Relaxed surfaces of TbInNi4 (F-43m)

Miller indices refer to the conventional cell with roughly a = 7.0 Å. A slab's termination, or an adsorbate's site, needn't be the most stable one. Unless it was free, the lattice is the bulk crystal's, which may come from another functional.

A (100) slab with C added as an adsorbate (1 C, 6 In, 24 Ni and 6 Tb atoms), relaxed in RPBE with the first 25 atoms held:
37
Lattice="7.1418 0 0 0 7.1418 0 0 0 26.0927" pbc="T T F"
Tb 0 0 6.69
Ni 4.559 0.722 7.491
Ni 6.421 2.585 7.48
Ni 0.721 4.557 7.48
Ni 2.583 6.42 7.491
In 2.116 2.111 7.792
In 5.026 5.031 7.792
Ni 4.477 2.674 9.076
Ni 2.665 4.467 9.076
Ni 6.278 0.875 9.235
Ni 0.864 6.267 9.235
Tb 3.571 0 9.966
Tb 0 3.571 9.954
Ni 2.705 2.675 10.872
Ni 4.437 4.466 10.872
Ni 0.898 0.866 10.969
Ni 6.244 6.275 10.969
In 5.346 1.785 11.796
In 1.796 5.356 11.796
Ni 0.898 2.705 12.624
Ni 6.244 4.437 12.624
Ni 2.705 0.895 12.72
Ni 4.437 6.246 12.72
Tb 0 0 13.639
Tb 3.571 3.571 13.627
Ni 4.496 0.883 14.386
Ni 6.294 2.68 14.364
Ni 0.829 4.474 14.407
Ni 2.667 6.234 14.499
In 5.134 5.549 15.704
In 2.528 1.39 15.983
Ni 4.612 2.931 16.105
Ni 2.61 4.343 16.109
Ni 6.035 0.895 16.22
Ni 0.824 6.268 16.223
C 0.539 0.815 16.886
Tb 0.162 3.338 16.927

A (100) slab with C added as an adsorbate (1 C, 6 In, 24 Ni and 6 Tb atoms), relaxed in RPBE with the first 25 atoms held:
37
Lattice="7.1418 0 0 0 7.1418 0 0 0 26.0927" pbc="T T F"
Tb 0 0 6.69
Ni 4.559 0.722 7.491
Ni 6.421 2.585 7.48
Ni 0.721 4.557 7.48
Ni 2.583 6.42 7.491
In 2.116 2.111 7.792
In 5.026 5.031 7.792
Ni 4.477 2.674 9.076
Ni 2.665 4.467 9.076
Ni 6.278 0.875 9.235
Ni 0.864 6.267 9.235
Tb 3.571 0 9.966
Tb 0 3.571 9.954
Ni 2.705 2.675 10.872
Ni 4.437 4.466 10.872
Ni 0.898 0.866 10.969
Ni 6.244 6.275 10.969
In 5.346 1.785 11.796
In 1.796 5.356 11.796
Ni 0.898 2.705 12.624
Ni 6.244 4.437 12.624
Ni 2.705 0.895 12.72
Ni 4.437 6.246 12.72
Tb 0 0 13.639
Tb 3.571 3.571 13.627
Ni 6.299 2.683 14.373
Ni 0.843 4.459 14.373
Ni 4.501 0.896 14.483
Ni 2.641 6.245 14.483
In 2.175 1.49 15.746
In 4.967 5.652 15.746
Ni 4.575 2.879 16.111
Ni 2.567 4.263 16.111
Ni 6.273 1.017 16.255
Ni 0.869 6.125 16.255
Tb 0 3.571 16.968
C 0 0 17.366

A (100) slab with C added as an adsorbate (1 C, 6 In, 24 Ni and 6 Tb atoms), relaxed in RPBE with the first 25 atoms held:
37
Lattice="7.1418 0 0 0 7.1418 0 0 0 26.0927" pbc="T T F"
Tb 0 0 6.69
Ni 4.559 0.722 7.491
Ni 6.421 2.585 7.48
Ni 0.721 4.557 7.48
Ni 2.583 6.42 7.491
In 2.116 2.111 7.792
In 5.026 5.031 7.792
Ni 4.477 2.674 9.076
Ni 2.665 4.467 9.076
Ni 6.278 0.875 9.235
Ni 0.864 6.267 9.235
Tb 3.571 0 9.966
Tb 0 3.571 9.954
Ni 2.705 2.675 10.872
Ni 4.437 4.466 10.872
Ni 0.898 0.866 10.969
Ni 6.244 6.275 10.969
In 5.346 1.785 11.796
In 1.796 5.356 11.796
Ni 0.898 2.705 12.624
Ni 6.244 4.437 12.624
Ni 2.705 0.895 12.72
Ni 4.437 6.246 12.72
Tb 0 0 13.639
Tb 3.571 3.571 13.627
Ni 6.311 2.709 14.284
Ni 0.849 4.455 14.309
Ni 2.642 6.27 14.503
Ni 4.425 0.911 14.561
C 5.285 2.155 15.685
In 2.043 1.472 15.872
In 4.91 5.781 15.98
Ni 2.418 4.419 16.105
Ni 0.672 6.101 16.104
Ni 6.488 0.912 16.279
Ni 4.22 3.136 16.701
Tb 7.052 3.608 16.951

A (100) slab (6 In, 24 Ni and 6 Tb atoms), relaxed in RPBE with the first 25 atoms held:
36
Lattice="7.1418 0 0 0 7.1418 0 0 0 26.0927" pbc="T T F"
Tb 0 0 6.69
Ni 4.559 0.722 7.491
Ni 6.421 2.585 7.48
Ni 0.721 4.557 7.48
Ni 2.583 6.42 7.491
In 2.116 2.111 7.792
In 5.026 5.031 7.792
Ni 4.477 2.674 9.076
Ni 2.665 4.467 9.076
Ni 6.278 0.875 9.235
Ni 0.864 6.267 9.235
Tb 3.571 0 9.966
Tb 0 3.571 9.954
Ni 2.705 2.675 10.872
Ni 4.437 4.466 10.872
Ni 0.898 0.866 10.969
Ni 6.244 6.275 10.969
In 5.346 1.785 11.796
In 1.796 5.356 11.796
Ni 0.898 2.705 12.624
Ni 6.244 4.437 12.624
Ni 2.705 0.895 12.72
Ni 4.437 6.246 12.72
Tb 0 0 13.639
Tb 3.571 3.571 13.627
Ni 6.278 2.696 14.357
Ni 0.864 4.446 14.357
Ni 4.478 0.896 14.516
Ni 2.665 6.244 14.516
In 2.115 1.459 15.797
In 5.033 5.676 15.79
Ni 6.424 0.988 16.112
Ni 4.561 2.849 16.1
Ni 2.583 4.291 16.1
Ni 0.721 6.152 16.112
Tb 0.002 3.569 16.908

A (100) slab with O added as an adsorbate (6 In, 24 Ni, 1 O and 6 Tb atoms), relaxed in RPBE with the first 25 atoms held:
37
Lattice="7.1418 0 0 0 7.1418 0 0 0 26.0927" pbc="T T F"
Tb 0 0 6.69
Ni 4.559 0.722 7.491
Ni 6.421 2.585 7.48
Ni 0.721 4.557 7.48
Ni 2.583 6.42 7.491
In 2.116 2.111 7.792
In 5.026 5.031 7.792
Ni 4.477 2.674 9.076
Ni 2.665 4.467 9.076
Ni 6.278 0.875 9.235
Ni 0.864 6.267 9.235
Tb 3.571 0 9.966
Tb 0 3.571 9.954
Ni 2.705 2.675 10.872
Ni 4.437 4.466 10.872
Ni 0.898 0.866 10.969
Ni 6.244 6.275 10.969
In 5.346 1.785 11.796
In 1.796 5.356 11.796
Ni 0.898 2.705 12.624
Ni 6.244 4.437 12.624
Ni 2.705 0.895 12.72
Ni 4.437 6.246 12.72
Tb 0 0 13.639
Tb 3.571 3.571 13.627
Ni 6.272 2.691 14.406
Ni 0.86 4.443 14.376
Ni 4.49 0.909 14.471
Ni 2.666 6.247 14.473
In 2.074 1.506 15.695
In 5.076 5.637 15.697
Ni 2.65 4.322 16.047
Ni 0.75 6.22 16.061
Ni 6.309 0.894 16.306
Ni 4.472 2.739 16.295
Tb 0.047 3.612 17.051
O 5.734 2.164 17.573

A (100) slab with O added as an adsorbate (6 In, 24 Ni, 1 O and 6 Tb atoms), relaxed in RPBE with the first 25 atoms held:
37
Lattice="7.1418 0 0 0 7.1418 0 0 0 26.0927" pbc="T T F"
Tb 0 0 6.69
Ni 4.559 0.722 7.491
Ni 6.421 2.585 7.48
Ni 0.721 4.557 7.48
Ni 2.583 6.42 7.491
In 2.116 2.111 7.792
In 5.026 5.031 7.792
Ni 4.477 2.674 9.076
Ni 2.665 4.467 9.076
Ni 6.278 0.875 9.235
Ni 0.864 6.267 9.235
Tb 3.571 0 9.966
Tb 0 3.571 9.954
Ni 2.705 2.675 10.872
Ni 4.437 4.466 10.872
Ni 0.898 0.866 10.969
Ni 6.244 6.275 10.969
In 5.346 1.785 11.796
In 1.796 5.356 11.796
Ni 0.898 2.705 12.624
Ni 6.244 4.437 12.624
Ni 2.705 0.895 12.72
Ni 4.437 6.246 12.72
Tb 0 0 13.639
Tb 3.571 3.571 13.627
Ni 6.296 2.687 14.397
Ni 0.858 4.459 14.366
Ni 4.484 0.883 14.507
Ni 2.639 6.272 14.472
In 2.048 1.51 15.753
In 4.862 5.675 15.808
Ni 6.389 0.992 16.146
Ni 4.531 2.788 16.088
Ni 2.578 4.257 16.077
Ni 0.881 6.225 16.151
Tb 7.083 3.696 17.023
O 6.564 5.763 17.305
